Relaxed point defects in Si2Te2SSe (C2)

Each is one defect in a periodic cell, named by the atoms that it adds and removes. Nearby atoms may have rearranged, and its site needn't be the most stable one. Unless it was free, the lattice is the bulk crystal's, which may come from another functional.

One interstitial Se atom (S8Se9Si16Te16, charge -1, atomic moments summing to 0.6 μB), loosely relaxed in r2SCAN+rVV10:
49
Lattice="-8.5244 0 8.4832 -8.7046 0 -8.6293 -0.0901 -9.4535 -8.5562" pbc="T T T"
Te -8.811 -8.512 -15.179
S -8.657 -3.785 -11.124
S -13.321 -8.564 -11.032
S -4.505 -8.529 -10.921
Si -6.346 -7.377 -10.761
Te -8.613 -8.451 -10.722
Se -6.319 -6.303 -8.74
Si -12.957 -5.179 -8.697
Si -4.357 -5.117 -8.597
Si -8.584 -0.495 -8.643
Se -10.984 -6.336 -8.512
Si -2.518 -7.626 -6.628
Te -13.014 -3.769 -6.63
Te -8.63 -8.394 -6.462
Si -10.887 -7.319 -6.448
Te -4.432 -3.864 -6.418
Si -6.63 -2.658 -6.428
S -12.712 -8.483 -6.225
S -8.548 -3.661 -6.135
S -4.58 -7.43 -5.602
Si -4.414 -9.33 -4.561
Te -1.963 -6.134 -4.481
Si -17.08 -4.866 -4.522
Te -14.873 -6.081 -4.429
Te -10.913 -5.951 -4.332
Te -6.463 -1.284 -4.335
Te -10.838 -1.152 -4.285
Si -4.25 -0.095 -4.269
Si -8.79 -4.616 -4.192
Te -6.615 -5.811 -4.054
S -8.916 -3.536 -2.334
Te -8.564 -8.573 -2.18
Te -4.101 -3.902 -2.227
Te -12.891 -3.672 -2.161
Si -1.849 -2.793 -2.234
Si -6.362 -7.396 -2.083
Si -10.747 -2.395 -2.104
Se -10.95 -6.302 -0.051
Se -1.705 -1.895 -0.14
Se -6.71 -1.606 -0.076
Se -6.215 -6.346 -0.042
Se -15.135 -1.646 0.002
Se -10.616 -1.397 -0.04
Si -8.596 -0.309 -0.029
Se -3.673 -0.131 1.436
Si -6.543 -2.641 1.962
S -8.338 -3.804 2.218
Te -6.406 -1.3 4.07
Te -10.599 -1.362 4.185

One interstitial Te atom (S8Se8Si16Te17, charge -2), loosely relaxed in r2SCAN+rVV10:
49
Lattice="-8.5244 0 8.4832 -8.7046 0 -8.6293 -0.0901 -9.4535 -8.5562" pbc="T T T"
Te -8.679 -8.423 -15.206
S -8.779 -3.904 -11.089
S -4.471 -8.534 -10.981
Si -6.314 -7.398 -10.78
Te -8.598 -8.444 -10.707
S -13.407 -9.28 -10.455
Se -6.178 -6.368 -8.747
Si -12.87 -5.134 -8.687
Si -8.605 -0.378 -8.703
Si -4.281 -5.058 -8.62
Se -10.855 -6.213 -8.481
S -3.8 -8.705 -6.956
Si -2.257 -7.39 -6.783
Te -13.024 -3.715 -6.625
Te -8.628 -8.388 -6.452
Si -10.87 -7.274 -6.446
Te -4.618 -3.939 -6.388
Si -6.786 -2.656 -6.445
S -12.694 -8.45 -6.277
S -8.768 -3.5 -6.244
Te -5.375 -7.287 -4.627
Te -2.159 -6.152 -4.492
Si -17.208 -4.913 -4.54
Te -14.953 -6.074 -4.425
Te -6.475 -1.225 -4.372
Te -10.977 -1.05 -4.363
Te -10.946 -5.936 -4.322
Si -8.968 -4.373 -4.281
Si -13.218 -0.111 -4.031
Te -6.836 -5 -3.391
S -9.119 -3.254 -2.455
Te -8.467 -8.395 -2.183
Te -4.085 -3.773 -2.175
Te -13.05 -3.628 -2.163
Si -1.842 -2.697 -2.204
Si -10.968 -2.22 -2.167
Si -6.051 -7.619 -2.146
Se -1.851 -1.589 -0.22
Se -5.99 -6.462 -0.098
Se -10.707 -5.92 -0.097
Se -15.255 -1.691 -0.015
Se -6.718 -1.586 -0.004
Se -10.686 -1.307 -0.049
Si -8.625 -0.309 -0.015
Si -6.599 -2.69 2.01
S -8.396 -3.878 2.184
Si -12.76 -0.09 4.144
Te -6.565 -1.604 4.225
Te -10.578 -1.347 4.154

One interstitial Si atom (S8Se8Si17Te16, charge +4), loosely relaxed in r2SCAN+rVV10:
49
Lattice="-8.5244 0 8.4832 -8.7046 0 -8.6293 -0.0901 -9.4535 -8.5562" pbc="T T T"
Te -8.878 -8.21 -15.495
Si -8.882 -8.667 -12.899
Si -8.759 -4.758 -12.89
Si -4.47 -9.397 -12.774
S -13.186 -8.409 -11.116
S -8.871 -3.747 -11.008
S -4.584 -8.447 -10.821
Si -6.348 -7.246 -10.605
Te -8.722 -8.224 -10.309
Se -6.397 -6.074 -8.667
Si -13.027 -5.096 -8.659
Si -8.707 -0.608 -8.737
Si -4.449 -4.865 -8.604
Se -11.067 -6.257 -8.485
Te -8.759 -8.509 -6.612
Si -2.54 -7.226 -6.594
Si -11.034 -7.346 -6.473
Te -13.135 -3.83 -6.479
S -4.329 -8.385 -6.362
Te -4.475 -3.63 -6.416
Si -6.772 -2.619 -6.434
S -12.902 -8.43 -6.219
S -8.617 -3.708 -6.236
Te -10.745 -1.175 -4.469
Si -4.417 -9.359 -4.421
Te -15.223 -6.265 -4.435
Te -6.54 -6.037 -4.356
Te -10.861 -6.069 -4.324
Si -8.707 -4.778 -4.347
Te -6.67 -1.192 -4.274
Te -2.105 -6.323 -4.249
S -8.82 -3.704 -2.46
Te -12.951 -3.667 -2.333
Si -10.66 -2.614 -2.297
Si -6.346 -7.324 -2.209
Te -4.24 -3.836 -2.198
Te -8.605 -8.503 -2.114
Si -2.049 -2.664 -2.141
Se -10.764 -1.568 -0.273
Se -6.288 -6.256 -0.192
Se -1.983 -1.701 -0.064
Se -11.007 -6.041 -0.043
Se -6.732 -1.732 -0.011
Se -15.213 -1.581 0.012
Si -8.714 -0.64 0.023
Si -6.641 -2.676 2.077
S -8.526 -3.746 2.333
Te -6.456 -1.25 4.174
Te -10.76 -1.249 4.246

One interstitial Si atom (S8Se8Si17Te16, charge +2), loosely relaxed in r2SCAN+rVV10:
49
Lattice="-8.5244 0 8.4832 -8.7046 0 -8.6293 -0.0901 -9.4535 -8.5562" pbc="T T T"
Te -8.878 -8.317 -15.035
Si -8.736 -4.723 -12.772
S -4.552 -8.531 -10.986
S -13.16 -8.389 -11.041
S -8.825 -3.746 -10.837
Te -8.642 -8.664 -10.747
Si -6.456 -7.497 -10.717
Si -4.429 -5.254 -8.881
Se -6.357 -6.436 -8.699
Se -11.055 -6.428 -8.565
Si -8.718 -0.161 -8.635
Si -12.997 -5.267 -8.4
Te -4.457 -3.563 -7.024
Si -6.755 -2.568 -6.66
Te -8.76 -8.657 -6.487
Si -10.937 -7.468 -6.537
Si -2.445 -7.267 -6.458
S -8.582 -3.695 -6.407
S -12.842 -8.494 -6.273
Te -13.021 -3.869 -6.322
S -4.283 -8.372 -6.202
Si -8.644 -4.685 -4.48
Te -10.717 -6.092 -4.444
Te -6.366 -5.889 -4.374
Te -6.459 -1.491 -4.381
Te -10.805 -1.251 -4.39
Si -4.354 -9.444 -4.311
Te -15.184 -6.113 -4.318
Si -4.33 -3.869 -4.323
Si -4.339 -0.084 -4.323
Te -2.316 -5.925 -4.243
S -8.796 -3.694 -2.57
Te -12.903 -3.84 -2.465
Si -10.688 -2.648 -2.302
Te -8.572 -8.356 -2.244
Si -6.287 -7.273 -2.2
Si -1.938 -2.602 -1.988
Te -4.251 -3.584 -1.632
Se -10.575 -1.678 -0.223
Se -10.95 -6.295 -0.05
Se -6.312 -6.293 -0.137
Se -15.304 -1.356 -0.103
Se -1.959 -1.366 -0.087
Si -8.607 -0.523 -0.062
Se -6.632 -1.668 0.109
Si -6.529 -2.663 2.172
S -8.419 -3.721 2.437
Te -10.76 -1.535 4.197
Te -6.427 -1.262 4.254

One interstitial Si atom (S8Se8Si17Te16, charge +3, atomic moments summing to 0.6 μB), loosely relaxed in r2SCAN+rVV10:
49
Lattice="-8.5244 0 8.4832 -8.7046 0 -8.6293 -0.0901 -9.4535 -8.5562" pbc="T T T"
Te -8.86 -8.339 -15.019
Si -8.732 -4.727 -12.779
S -13.18 -8.42 -11.05
S -4.53 -8.517 -10.994
Te -8.612 -8.648 -10.767
S -8.849 -3.747 -10.845
Si -6.429 -7.468 -10.726
Si -4.397 -5.303 -8.8
Se -6.34 -6.461 -8.674
Se -11.069 -6.438 -8.586
Si -8.721 -0.144 -8.637
Si -13.036 -5.312 -8.484
Te -4.462 -3.519 -6.987
Si -6.796 -2.546 -6.647
Te -8.78 -8.63 -6.469
Si -10.966 -7.449 -6.535
Te -13.028 -3.859 -6.456
Si -2.44 -7.312 -6.414
S -8.593 -3.7 -6.398
S -12.864 -8.496 -6.283
S -4.273 -8.425 -6.191
Si -8.656 -4.691 -4.47
Te -10.764 -6.063 -4.429
Te -6.364 -5.888 -4.42
Te -10.794 -1.288 -4.402
Si -12.975 -0.046 -4.376
Te -15.136 -6.064 -4.332
Si -4.352 -3.862 -4.323
Te -6.403 -1.575 -4.33
Si -4.331 -0.073 -4.327
Te -2.325 -5.914 -4.235
S -8.76 -3.695 -2.56
Te -8.583 -8.367 -2.263
Te -12.86 -3.851 -2.341
Si -10.642 -2.638 -2.281
Si -6.298 -7.293 -2.244
Si -1.924 -2.559 -2.001
Te -4.268 -3.529 -1.67
Se -6.368 -6.285 -0.196
Se -10.554 -1.637 -0.222
Se -15.292 -1.324 -0.081
Se -1.978 -1.327 -0.099
Si -8.589 -0.475 -0.06
Se -10.907 -6.297 0.018
Se -6.617 -1.621 0.129
Si -6.558 -2.66 2.17
S -8.436 -3.735 2.422
Te -10.79 -1.589 4.148
Te -6.441 -1.307 4.277

One interstitial Si atom (S8Se8Si17Te16, charge +1, atomic moments summing to 0.5 μB), loosely relaxed in r2SCAN+rVV10:
49
Lattice="-8.5244 0 8.4832 -8.7046 0 -8.6293 -0.0901 -9.4535 -8.5562" pbc="T T T"
Te -8.9 -8.254 -15.029
Si -8.688 -4.767 -12.834
S -4.582 -8.568 -10.967
S -13.168 -8.502 -11.008
S -8.819 -3.732 -10.896
Te -8.672 -8.611 -10.763
Si -6.459 -7.474 -10.747
Si -4.454 -5.23 -8.886
Se -6.378 -6.42 -8.723
Se -11.045 -6.427 -8.567
Si -8.728 -0.151 -8.624
Si -12.973 -5.246 -8.401
Te -4.438 -3.57 -6.985
Si -6.758 -2.569 -6.606
Te -8.739 -8.62 -6.499
Si -10.941 -7.469 -6.539
Si -2.504 -7.255 -6.433
S -12.828 -8.526 -6.28
Te -13.033 -3.809 -6.347
S -8.583 -3.69 -6.349
S -4.277 -8.467 -6.218
Te -10.813 -6.069 -4.475
Te -6.302 -5.889 -4.356
Si -8.679 -4.741 -4.431
Te -6.522 -1.386 -4.402
Te -10.783 -1.277 -4.385
Si -12.973 -0.048 -4.38
Te -15.053 -6.077 -4.335
Si -4.276 -4.092 -4.316
Si -4.343 -0.107 -4.319
Te -2.404 -5.948 -4.197
Te -12.891 -3.803 -2.46
S -8.817 -3.735 -2.515
Si -10.669 -2.642 -2.269
Te -8.546 -8.309 -2.229
Si -6.227 -7.274 -2.19
Si -1.928 -2.6 -2.032
Te -4.267 -3.577 -1.662
Se -10.575 -1.64 -0.2
Se -6.271 -6.313 -0.111
Se -15.32 -1.376 -0.083
Se -1.95 -1.395 -0.09
Si -8.608 -0.481 -0.082
Se -10.984 -6.286 -0.036
Se -6.625 -1.618 0.056
Si -6.553 -2.629 2.121
S -8.407 -3.713 2.385
Te -10.713 -1.45 4.209
Te -6.456 -1.277 4.25

S in place of one Si atom (S9Se8Si15Te16, charge +2), relaxed in r2SCAN+rVV10:
48
Lattice="-8.5244 0 8.4832 -8.7046 0 -8.6293 -0.0901 -9.4535 -8.5562" pbc="T T T"
Te -8.844 -8.602 -15.141
S -13.319 -8.298 -11.077
S -8.767 -3.776 -11.041
S -4.528 -8.537 -10.937
Si -6.372 -7.408 -10.765
Te -8.65 -8.442 -10.54
Se -6.331 -6.279 -8.77
Si -8.714 -0.478 -8.713
Se -11.284 -6.57 -8.622
Si -13.124 -5.157 -8.634
Si -4.333 -5.22 -8.584
S -11.131 -7.425 -6.595
Te -12.992 -3.757 -6.556
Si -2.292 -7.343 -6.513
Te -4.456 -3.777 -6.55
Si -6.718 -2.649 -6.512
S -12.898 -8.593 -6.289
S -4.254 -8.265 -6.27
Te -8.446 -8.738 -6.221
S -8.655 -3.596 -6.157
Si -17.155 -4.811 -4.454
Si -4.427 -9.241 -4.367
Te -14.989 -6.105 -4.435
Te -2.107 -6.054 -4.375
Te -6.512 -1.25 -4.419
Te -6.728 -5.862 -4.259
Te -10.924 -1.119 -4.336
Si -4.285 -0.116 -4.278
Si -8.797 -4.458 -4.156
Te -11.075 -5.598 -3.968
S -8.664 -3.266 -2.376
Te -12.585 -3.861 -2.314
Te -8.641 -8.526 -2.242
Si -6.496 -7.238 -2.154
Te -4.18 -3.961 -2.186
Si -1.971 -2.763 -2.154
Si -10.541 -2.286 -2.112
Se -10.866 -6.312 -0.069
Se -6.435 -6.237 -0.095
Se -15.27 -1.659 -0.097
Se -6.593 -1.703 -0.119
Se -1.954 -1.679 -0.149
Se -10.573 -1.395 -0.026
Si -8.463 -0.421 0.07
Si -6.531 -2.702 1.908
S -8.378 -3.77 2.267
Te -6.62 -1.031 3.867
Te -10.698 -1.449 4.19

S in place of one Si atom (S9Se8Si15Te16, charge +1, atomic moments summing to 0.6 μB), loosely relaxed in r2SCAN+rVV10:
48
Lattice="-8.5244 0 8.4832 -8.7046 0 -8.6293 -0.0901 -9.4535 -8.5562" pbc="T T T"
Te -8.851 -8.566 -15.126
S -13.313 -8.355 -11.082
S -4.535 -8.492 -10.964
S -8.787 -3.768 -11.039
Si -6.375 -7.358 -10.74
Te -8.629 -8.448 -10.57
Se -11.27 -6.57 -8.73
Se -6.331 -6.27 -8.724
Si -13.11 -5.17 -8.653
Si -8.696 -0.462 -8.681
Si -4.358 -5.125 -8.592
S -11.155 -7.416 -6.66
Te -12.989 -3.793 -6.554
Si -2.301 -7.313 -6.514
Te -4.462 -3.775 -6.49
Si -6.701 -2.628 -6.489
S -12.903 -8.69 -6.336
S -4.238 -8.277 -6.262
Te -8.618 -8.68 -6.248
S -8.586 -3.646 -6.172
Si -17.159 -4.812 -4.451
Si -4.411 -9.299 -4.375
Te -14.98 -6.082 -4.426
Te -2.13 -6.034 -4.361
Te -10.909 -1.176 -4.356
Te -6.537 -1.247 -4.373
Te -6.592 -5.883 -4.256
Si -4.307 -0.111 -4.285
Si -8.747 -4.573 -4.194
Te -10.896 -5.749 -4.039
S -8.696 -3.334 -2.421
Te -8.618 -8.537 -2.219
Si -6.47 -7.26 -2.162
Te -4.184 -3.908 -2.168
Te -12.763 -3.73 -2.226
Si -1.972 -2.725 -2.128
Si -10.608 -2.398 -2.136
Se -10.898 -6.258 -0.06
Se -6.408 -6.266 -0.095
Se -6.615 -1.656 -0.099
Se -1.937 -1.668 -0.107
Se -15.238 -1.608 -0.062
Se -10.581 -1.427 -0.073
Si -8.515 -0.4 0.061
Si -6.51 -2.663 1.932
S -8.355 -3.753 2.284
Te -6.625 -1.006 3.885
Te -10.694 -1.424 4.211

Se in place of one Si atom (S8Se9Si15Te16, charge +2), loosely relaxed in r2SCAN+rVV10:
48
Lattice="-8.5244 0 8.4832 -8.7046 0 -8.6293 -0.0901 -9.4535 -8.5562" pbc="T T T"
Te -8.842 -8.555 -14.985
Si -8.853 -4.748 -12.789
S -13.212 -8.384 -10.962
S -4.477 -8.448 -11.039
Te -8.548 -8.556 -10.899
S -8.955 -3.674 -10.928
Si -6.356 -7.437 -10.663
Se -11.151 -6.112 -8.663
Si -4.326 -5.354 -8.734
Si -13.122 -4.934 -8.71
Se -6.301 -6.48 -8.598
Si -8.69 -0.319 -8.623
Te -4.286 -3.667 -6.835
Si -11.229 -7.223 -6.712
Si -6.59 -2.532 -6.645
Te -13.072 -3.699 -6.513
S -13.018 -8.339 -6.344
Si -2.36 -7.4 -6.334
S -8.445 -3.634 -6.331
Te -8.964 -8.03 -6.229
S -4.221 -8.503 -6.11
Te -6.439 -1.336 -4.45
Te -10.463 -6.25 -4.435
Te -6.344 -5.898 -4.388
Si -8.464 -4.575 -4.389
Te -15.249 -6.135 -4.314
Te -2.333 -5.982 -4.253
Si -13.009 -0.039 -4.267
Te -10.806 -1.278 -4.156
Te -12.72 -4.268 -2.531
S -8.704 -3.654 -2.458
Si -6.315 -7.215 -2.202
Te -4.328 -3.555 -2.157
Si -10.704 -2.813 -2.164
Si -2.062 -2.493 -2.174
Te -8.546 -8.372 -2.142
Se -6.373 -6.106 -0.205
Se -15.248 -1.501 -0.186
Se -1.997 -1.41 -0.161
Se -8.69 -0.493 -0.075
Se -10.787 -2.045 0.02
Se -10.882 -6.454 0.056
Se -6.599 -1.673 0.151
Si -6.624 -2.623 2.248
S -8.452 -3.764 2.408
Te -10.64 -1.249 4.093
Si -12.831 -0.001 4.084
Te -6.531 -1.227 4.317

Se in place of one Si atom (S8Se9Si15Te16, charge +1, atomic moments summing to 0.6 μB), loosely relaxed in r2SCAN+rVV10:
48
Lattice="-8.5244 0 8.4832 -8.7046 0 -8.6293 -0.0901 -9.4535 -8.5562" pbc="T T T"
Te -8.835 -8.511 -15.056
Si -13.058 -9.448 -12.864
Si -8.766 -4.721 -12.881
S -4.566 -8.467 -11.005
S -13.191 -8.371 -10.985
S -8.89 -3.7 -10.983
Te -8.647 -8.453 -10.799
Si -6.412 -7.365 -10.728
Se -6.354 -6.391 -8.666
Se -11.08 -6.277 -8.67
Si -13.035 -5.074 -8.695
Si -8.694 -0.355 -8.653
Si -4.401 -5.205 -8.624
Si -11.023 -7.304 -6.647
Te -4.465 -3.756 -6.557
Si -6.677 -2.569 -6.565
Te -12.968 -3.768 -6.538
Te -8.768 -8.307 -6.45
Si -2.357 -7.363 -6.422
S -12.872 -8.382 -6.332
S -8.543 -3.643 -6.285
S -4.233 -8.419 -6.135
Te -10.765 -6.048 -4.461
Te -15.167 -6.082 -4.401
Si -8.615 -4.681 -4.391
Te -6.501 -1.276 -4.415
Te -6.451 -5.967 -4.34
Te -2.228 -6.005 -4.297
Te -10.816 -1.281 -4.261
S -8.847 -3.706 -2.476
Te -12.928 -3.987 -2.338
Te -8.576 -8.409 -2.173
Si -6.346 -7.275 -2.166
Si -10.777 -2.709 -2.187
Si -2.029 -2.57 -2.16
Te -4.27 -3.677 -2.135
Se -6.308 -6.225 -0.13
Se -10.927 -1.856 -0.117
Se -15.257 -1.547 -0.123
Se -1.965 -1.516 -0.134
Se -10.961 -6.365 0.001
Se -8.534 -0.467 -0.024
Se -6.295 -1.535 0.217
Si -6.495 -2.619 2.206
S -8.386 -3.671 2.34
Te -10.68 -1.288 4.148
Si -12.852 -0.013 4.111
Te -6.441 -1.265 4.308

Te in place of one Si atom (S8Se8Si15Te17, charge +2), relaxed in r2SCAN+rVV10:
48
Lattice="-8.5244 0 8.4832 -8.7046 0 -8.6293 -0.0901 -9.4535 -8.5562" pbc="T T T"
Te -8.825 -8.533 -15.016
Si -13.085 -9.452 -12.848
Te -8.579 -8.425 -11.073
S -4.508 -8.467 -11.044
S -13.191 -8.377 -10.966
S -8.903 -3.679 -10.954
Si -6.357 -7.395 -10.734
Se -6.342 -6.475 -8.656
Si -4.375 -5.307 -8.684
Si -13.082 -4.996 -8.688
Se -11.114 -6.183 -8.629
Si -8.689 -0.348 -8.626
Te -4.4 -3.761 -6.702
Si -11.22 -7.238 -6.649
Si -6.637 -2.59 -6.615
Te -13.017 -3.742 -6.497
Si -2.343 -7.375 -6.388
S -13.003 -8.373 -6.333
S -8.512 -3.652 -6.298
S -4.215 -8.453 -6.13
Te -8.97 -8.003 -6.094
Te -10.549 -6.211 -4.36
Te -15.201 -6.08 -4.386
Si -8.501 -4.603 -4.369
Te -6.461 -1.354 -4.441
Te -2.293 -5.953 -4.306
Te -6.369 -5.906 -4.316
Si -0.108 -4.713 -4.21
Te -10.816 -1.273 -4.216
Te -12.801 -4.15 -2.451
S -8.738 -3.658 -2.452
Si -6.323 -7.25 -2.155
Si -10.714 -2.772 -2.211
Si -2.037 -2.546 -2.152
Te -8.547 -8.411 -2.147
Te -4.285 -3.635 -2.144
Se -15.26 -1.547 -0.153
Se -6.339 -6.163 -0.143
Se -10.776 -1.96 -0.051
Se -1.979 -1.469 -0.141
Te -8.684 -0.39 -0.065
Se -10.92 -6.417 0.01
Se -6.489 -1.725 0.094
Si -6.546 -2.622 2.214
S -8.414 -3.705 2.369
Te -10.672 -1.305 4.13
Si -12.849 -0.041 4.092
Te -6.505 -1.205 4.272

Te in place of one Si atom (S8Se8Si15Te17, charge +1, atomic moments summing to 0.6 μB), loosely relaxed in r2SCAN+rVV10:
48
Lattice="-8.5244 0 8.4832 -8.7046 0 -8.6293 -0.0901 -9.4535 -8.5562" pbc="T T T"
Te -8.91 -8.538 -15.058
S -8.802 -3.682 -11.084
S -4.599 -8.464 -10.982
S -13.167 -8.297 -11.034
Te -8.711 -8.328 -10.919
Si -6.424 -7.314 -10.807
Se -6.424 -6.34 -8.737
Si -4.454 -5.159 -8.615
Si -12.982 -5.137 -8.643
Si -8.724 -0.425 -8.618
Se -11.025 -6.333 -8.542
Te -8.747 -8.44 -6.453
Si -10.995 -7.368 -6.512
Si -2.377 -7.306 -6.49
Te -12.854 -3.824 -6.476
Te -4.505 -3.809 -6.511
Si -6.717 -2.649 -6.478
S -12.844 -8.475 -6.277
S -4.278 -8.299 -6.166
S -8.61 -3.692 -6.201
Te -15.082 -6.056 -4.516
Te -2.183 -5.9 -4.409
Te -10.837 -1.253 -4.4
Te -6.549 -1.32 -4.351
Si -4.363 -9.371 -4.283
Te -10.846 -6.081 -4.345
Te -6.537 -5.961 -4.263
Si -8.712 -4.708 -4.293
Si -4.357 -0.079 -4.314
S -8.963 -3.682 -2.397
Te -13.032 -3.871 -2.283
Si -10.871 -2.622 -2.29
Si -1.997 -2.656 -2.163
Te -8.576 -8.465 -2.125
Si -6.362 -7.289 -2.122
Te -4.202 -3.841 -2.145
Se -11.083 -1.515 -0.346
Te -8.507 -0.625 -0.169
Se -10.988 -6.289 -0.058
Se -6.285 -6.241 -0.086
Se -1.966 -1.628 -0.119
Se -15.3 -1.618 -0.035
Se -5.912 -1.47 0.331
S -8.246 -3.63 2.236
Si -6.337 -2.578 2.221
Si -8.504 -4.692 4.114
Te -10.694 -1.319 4.196
Te -6.403 -1.248 4.338

Si in place of one S atom (S7Se8Si17Te16, charge -2), relaxed in r2SCAN+rVV10:
48
Lattice="-8.5244 0 8.4832 -8.7046 0 -8.6293 -0.0901 -9.4535 -8.5562" pbc="T T T"
Te -8.822 -8.423 -15.083
S -13.17 -8.429 -11.047
Si -6.219 -7.479 -10.902
S -8.933 -3.644 -10.915
Te -8.594 -8.376 -10.781
S -4.588 -8.833 -10.718
Se -6.344 -6.247 -8.94
Si -12.992 -5.069 -8.688
Si -4.388 -5.092 -8.655
Si -8.753 -0.379 -8.597
Se -11.004 -6.162 -8.535
Te -13.094 -3.7 -6.584
Te -8.811 -8.417 -6.547
Si -11.114 -7.337 -6.528
Te -4.477 -3.781 -6.519
Si -6.711 -2.637 -6.458
Si -2.327 -7.245 -6.42
Si -13.227 -8.386 -6.254
S -4.204 -8.344 -6.205
S -8.553 -3.764 -6.228
Te -14.589 -6.587 -4.806
Te -10.835 -5.991 -4.397
Te -2.166 -5.882 -4.364
Te -10.768 -1.24 -4.389
Si -4.33 -9.429 -4.34
Te -6.476 -6.005 -4.286
Si -17.001 -4.806 -4.279
Si -8.675 -4.765 -4.31
Te -6.568 -1.459 -4.277
Si -4.38 -0.111 -4.214
S -8.832 -3.703 -2.41
Te -12.901 -3.702 -2.254
Si -10.668 -2.572 -2.254
Te -8.554 -8.506 -2.175
Si -6.336 -7.35 -2.175
Te -4.29 -3.707 -2.129
Si -2.051 -2.566 -2.067
Se -10.606 -1.464 -0.251
Se -6.257 -6.266 -0.164
Si -8.626 -0.279 -0.112
Se -10.958 -6.278 -0.037
Se -15.35 -1.617 -0.028
Se -6.695 -1.51 0.01
Se -2.05 -1.461 -0.026
Si -6.631 -2.593 2.033
S -8.43 -3.664 2.383
Te -6.423 -1.218 4.138
Te -10.724 -1.329 4.252

Si in place of one S atom (S7Se8Si17Te16, charge -1, atomic moments summing to 0.4 μB), relaxed in r2SCAN+rVV10:
48
Lattice="-8.5244 0 8.4832 -8.7046 0 -8.6293 -0.0901 -9.4535 -8.5562" pbc="T T T"
Te -8.815 -8.483 -15.082
Si -4.507 -9.428 -12.832
S -13.191 -8.423 -11.052
S -8.831 -3.731 -11.007
S -4.636 -8.602 -10.793
Te -8.655 -8.474 -10.734
Si -6.401 -7.395 -10.704
Se -6.388 -6.244 -8.713
Si -12.943 -5.093 -8.715
Se -10.951 -6.172 -8.606
Si -4.407 -5.1 -8.61
Si -8.682 -0.395 -8.634
Te -8.765 -8.439 -6.557
Si -11.079 -7.38 -6.618
Te -13.041 -3.758 -6.588
Si -2.328 -7.328 -6.47
Te -4.453 -3.759 -6.495
Si -13.25 -8.264 -6.363
Si -6.682 -2.611 -6.439
S -4.206 -8.399 -6.202
S -8.54 -3.722 -6.235
Te -10.826 -6.053 -4.451
Te -15.017 -6.146 -4.435
Si -17.183 -4.771 -4.414
Si -12.955 -0.014 -4.393
Te -6.476 -5.985 -4.321
Te -2.157 -5.999 -4.347
Si -8.684 -4.763 -4.341
Te -6.535 -1.419 -4.262
Te -10.776 -1.265 -4.348
S -8.824 -3.714 -2.438
Te -8.541 -8.489 -2.18
Si -6.339 -7.311 -2.192
Te -12.878 -3.751 -2.239
Te -4.227 -3.704 -2.15
Si -10.665 -2.601 -2.21
Si -1.985 -2.6 -2.171
Se -6.239 -6.234 -0.18
Se -10.59 -1.551 -0.173
Se -1.924 -1.593 -0.099
Si -8.614 -0.373 -0.063
Se -10.977 -6.306 -0.039
Se -15.251 -1.576 -0.013
Se -6.665 -1.589 -0.003
Si -6.547 -2.61 2.041
S -8.396 -3.713 2.322
Te -10.73 -1.228 4.228
Te -6.443 -1.249 4.157

Si in place of one Se atom (S8Se7Si17Te16, charge -2), loosely relaxed in r2SCAN+rVV10:
48
Lattice="-8.5244 0 8.4832 -8.7046 0 -8.6293 -0.0901 -9.4535 -8.5562" pbc="T T T"
Te -8.844 -8.478 -15.068
Si -8.774 -4.74 -12.881
S -13.22 -8.444 -11.045
S -4.575 -8.407 -10.96
S -8.92 -3.656 -11.02
Te -8.634 -8.526 -10.711
Si -6.444 -7.342 -10.714
Si -10.799 -6.276 -8.877
Si -12.807 -5.283 -8.751
Se -6.38 -6.28 -8.673
Si -4.409 -5.112 -8.57
Si -8.718 -0.393 -8.622
Si -10.962 -7.2 -6.837
Te -13.082 -3.857 -6.621
Te -8.805 -8.524 -6.492
Te -4.444 -3.749 -6.464
Si -6.658 -2.586 -6.459
Si -2.361 -7.334 -6.404
S -12.836 -8.351 -6.27
S -4.222 -8.428 -6.179
S -8.51 -3.678 -6.22
Te -10.809 -6.039 -4.455
Si -12.955 -9.402 -4.42
Te -15.108 -5.988 -4.358
Si -12.997 -0.049 -4.366
Te -6.476 -6.013 -4.311
Te -2.243 -6.029 -4.261
Si -8.683 -4.776 -4.347
Te -10.809 -1.3 -4.343
Te -6.52 -1.246 -4.349
S -8.779 -3.695 -2.46
Te -8.582 -8.505 -2.169
Si -6.374 -7.324 -2.151
Te -12.848 -3.809 -2.218
Si -10.643 -2.625 -2.202
Te -4.327 -3.684 -2.113
Si -2.114 -2.6 -2.14
Se -6.286 -6.236 -0.183
Se -10.594 -1.57 -0.18
Se -1.96 -1.586 -0.069
Se -10.967 -6.293 0.037
Se -15.26 -1.551 -0.026
Se -6.685 -1.629 0.026
Si -8.61 -0.396 -0.02
Si -6.555 -2.677 2.072
S -8.478 -3.702 2.344
Te -6.466 -1.284 4.182
Te -10.695 -1.218 4.229
